Relaxed structures: Im-3m W(110) on Fd-3m SrPd2(110)

6 cells of W(110) on 1 of SrPd2(110), with [1-1-1] along [1-10]; the film is strained by +1.2% and +1.2% in the plane and −0.8% along its normal. The learned potential PET-MAD placed the film on the substrate, for up to three pairs of terminations. DFT then relaxed up to 6 Å on each side of the interface, with the rest of the substrate held and the rest of the film rigid, and the same atoms of each slab alone.

The interface (Pd20Sr10W36), relaxed in r2SCAN+rVV10:
66
Lattice="5.5391 0 0 0 7.8335 0 0 0 38.4" pbc="T T F"
Sr 0.004 2.269 6.606
Sr 2.775 7.546 6.624
Pd 1.389 4.899 7.016
Pd 4.158 4.9 7.019
Pd 2.775 2.821 8.033
Pd 0.005 6.976 8.038
Pd 1.388 0.983 9.459
Pd 4.157 0.983 9.458
Sr 0.003 3.908 9.585
Sr 2.771 5.883 9.588
Pd 2.772 2.904 10.889
Pd 0.002 6.891 10.889
Sr 2.77 0 12.265
Sr 0 1.958 12.265
Pd 1.385 4.896 12.265
Pd 4.154 4.896 12.265
Pd 2.77 2.938 13.65
Pd 0 6.854 13.65
Sr 5.532 3.933 15.01
Sr 2.768 5.855 15.003
Pd 1.38 0.979 15.057
Pd 4.149 0.978 15.083
Pd 2.807 3.077 16.353
Pd 5.484 6.71 16.35
Sr 0.152 2.205 17.768
Sr 2.584 7.569 17.767
Pd 4.139 4.885 18.454
Pd 1.37 4.888 18.621
Pd 3.019 2.422 18.872
Pd 5.251 7.351 18.869
W 5.046 3.591 20.834
W 3.199 6.166 20.833
W 1.355 0.963 20.867
W 4.124 0.961 20.86
W 2.225 3.604 20.91
W 0.479 6.15 20.908
W 0.426 2.264 23.03
W 3.204 2.268 23.046
W 4.122 4.878 23.01
W 2.28 7.492 23.03
W 5.042 7.488 23.045
W 1.353 4.878 23.071
W 1.353 0.962 25.256
W 4.123 0.962 25.258
W 2.282 3.57 25.259
W 5.047 3.573 25.262
W 0.425 6.187 25.259
W 3.199 6.185 25.262
W 0.431 2.267 27.466
W 3.2 2.267 27.466
W 1.354 4.878 27.466
W 4.123 4.878 27.466
W 2.277 7.49 27.466
W 5.046 7.49 27.466
W 1.356 0.96 29.676
W 4.125 0.96 29.676
W 2.279 3.572 29.676
W 5.048 3.572 29.676
W 0.432 6.183 29.676
W 3.202 6.183 29.676
W 0.432 2.263 31.805
W 3.202 2.263 31.805
W 1.355 4.874 31.805
W 4.125 4.874 31.805
W 2.279 7.485 31.805
W 5.048 7.485 31.805

The strained slab of Im-3m W(110) alone (W36), relaxed in r2SCAN+rVV10:
36
Lattice="5.5391 0 0 0 7.8335 0 0 0 24" pbc="T T F"
W 1.351 0.961 6.542
W 4.12 0.961 6.542
W 2.274 3.573 6.542
W 5.043 3.573 6.542
W 0.427 6.184 6.542
W 3.197 6.184 6.542
W 0.426 2.267 8.669
W 3.196 2.267 8.669
W 1.349 4.878 8.669
W 4.119 4.878 8.669
W 2.273 7.49 8.669
W 5.042 7.49 8.669
W 1.349 0.962 10.904
W 4.119 0.962 10.904
W 2.272 3.573 10.904
W 5.042 3.573 10.904
W 0.426 6.184 10.904
W 3.196 6.184 10.904
W 0.426 2.268 13.108
W 3.196 2.268 13.108
W 1.349 4.879 13.108
W 4.119 4.879 13.108
W 2.272 7.49 13.108
W 5.042 7.49 13.108
W 1.351 0.961 15.319
W 4.12 0.961 15.319
W 2.274 3.572 15.319
W 5.044 3.572 15.319
W 0.428 6.183 15.319
W 3.197 6.183 15.319
W 0.427 2.263 17.448
W 3.197 2.263 17.448
W 1.351 4.874 17.448
W 4.12 4.874 17.448
W 2.274 7.486 17.448
W 5.043 7.486 17.448

The interface (Pd20Sr10W36), relaxed in r2SCAN+rVV10:
66
Lattice="5.5391 0 0 0 7.8335 0 0 0 40.32" pbc="T T F"
Pd 2.775 2.936 7.181
Sr 0.005 3.667 8.109
Sr 2.773 6.102 8.115
Pd 1.381 0.951 8.539
Pd 4.163 0.951 8.538
Pd 0.003 6.761 9.653
Pd 2.772 2.98 9.792
Sr 5.537 1.971 11.135
Pd 1.381 4.908 11.078
Pd 4.159 4.908 11.079
Sr 2.769 7.804 11.129
Pd 2.77 2.938 12.482
Pd 0 6.854 12.482
Pd 1.385 0.979 13.867
Pd 4.154 0.979 13.867
Sr 0 3.917 13.867
Sr 2.77 5.875 13.867
Pd 2.764 2.968 15.189
Pd 0.002 6.863 15.269
Sr 2.771 0.01 16.579
Sr 0.006 1.911 16.624
Pd 4.14 4.913 16.636
Pd 1.366 4.899 16.657
Pd 2.772 2.8 17.843
Pd 5.528 6.98 18.066
Sr 5.428 3.836 19.293
Sr 2.766 6.087 19.308
Pd 1.306 0.81 19.972
Pd 4.112 0.895 19.959
Pd 2.562 3.297 20.333
W 5.336 7.335 22.067
W 0.663 2.142 22.208
W 2.562 7.377 22.246
W 3.534 2.113 22.297
W 1.54 4.799 22.282
W 4.363 4.798 22.268
W 1.602 0.84 24.368
W 4.4 0.827 24.41
W 2.521 3.453 24.416
W 5.297 3.46 24.413
W 0.685 6.08 24.423
W 3.465 6.078 24.394
W 0.686 2.149 26.625
W 3.45 2.147 26.62
W 1.612 4.763 26.625
W 4.376 4.759 26.627
W 2.536 7.375 26.63
W 5.308 7.372 26.621
W 1.61 0.844 28.834
W 4.379 0.844 28.834
W 2.533 3.455 28.834
W 5.303 3.455 28.834
W 0.687 6.066 28.834
W 3.456 6.066 28.834
W 0.688 2.148 31.044
W 3.458 2.148 31.044
W 1.612 4.759 31.044
W 4.381 4.759 31.044
W 2.535 7.37 31.044
W 5.304 7.37 31.044
W 1.611 0.839 33.173
W 4.381 0.839 33.173
W 2.535 3.45 33.173
W 5.304 3.45 33.173
W 0.688 6.062 33.173
W 3.458 6.062 33.173

The interface (Pd20Sr10W36), relaxed in r2SCAN+rVV10:
66
Lattice="5.5391 0 0 0 7.8335 0 0 0 40.32" pbc="T T F"
Pd 2.773 2.893 7.329
Pd 0.001 6.907 7.329
Sr 0.004 3.73 8.166
Sr 2.772 6.065 8.172
Pd 1.388 0.981 8.713
Pd 4.156 0.982 8.712
Pd 2.771 2.991 9.957
Pd 0.003 6.803 9.955
Sr 5.537 2.003 11.28
Pd 1.385 4.897 11.279
Pd 4.155 4.898 11.279
Sr 2.769 7.792 11.28
Pd 2.77 2.938 12.664
Pd 0 6.854 12.664
Pd 1.385 0.979 14.049
Pd 4.154 0.979 14.049
Sr 0 3.917 14.049
Sr 2.77 5.875 14.049
Pd 2.769 2.925 15.442
Pd 0.005 6.863 15.442
Sr 2.776 0.049 16.76
Sr 0.004 1.902 16.755
Pd 1.387 4.892 16.794
Pd 4.157 4.893 16.793
Pd 2.765 2.813 18.215
Pd 0.012 6.967 18.214
Sr 5.519 3.812 19.339
Sr 2.791 5.962 19.339
Pd 1.395 0.972 19.946
Pd 4.163 0.968 19.912
W 3.18 2.343 21.979
W 5.165 7.433 21.977
W 0.42 2.277 22.097
W 2.387 7.499 22.097
W 1.404 4.887 22.203
W 4.173 4.888 22.162
W 1.404 0.97 24.212
W 4.174 0.97 24.216
W 2.317 3.572 24.277
W 5.076 3.565 24.269
W 0.49 6.202 24.277
W 3.272 6.21 24.269
W 0.477 2.27 26.477
W 3.245 2.268 26.467
W 1.404 4.887 26.478
W 4.174 4.887 26.484
W 2.331 7.503 26.477
W 5.103 7.506 26.467
W 1.404 0.97 28.685
W 4.174 0.97 28.685
W 2.328 3.581 28.685
W 5.097 3.581 28.685
W 0.481 6.192 28.685
W 3.251 6.192 28.685
W 0.483 2.274 30.895
W 3.252 2.274 30.895
W 1.406 4.885 30.895
W 4.176 4.885 30.895
W 2.329 7.497 30.895
W 5.099 7.497 30.895
W 1.406 0.966 33.024
W 4.176 0.966 33.024
W 2.329 3.577 33.024
W 5.099 3.577 33.024
W 0.483 6.188 33.024
W 3.252 6.188 33.024
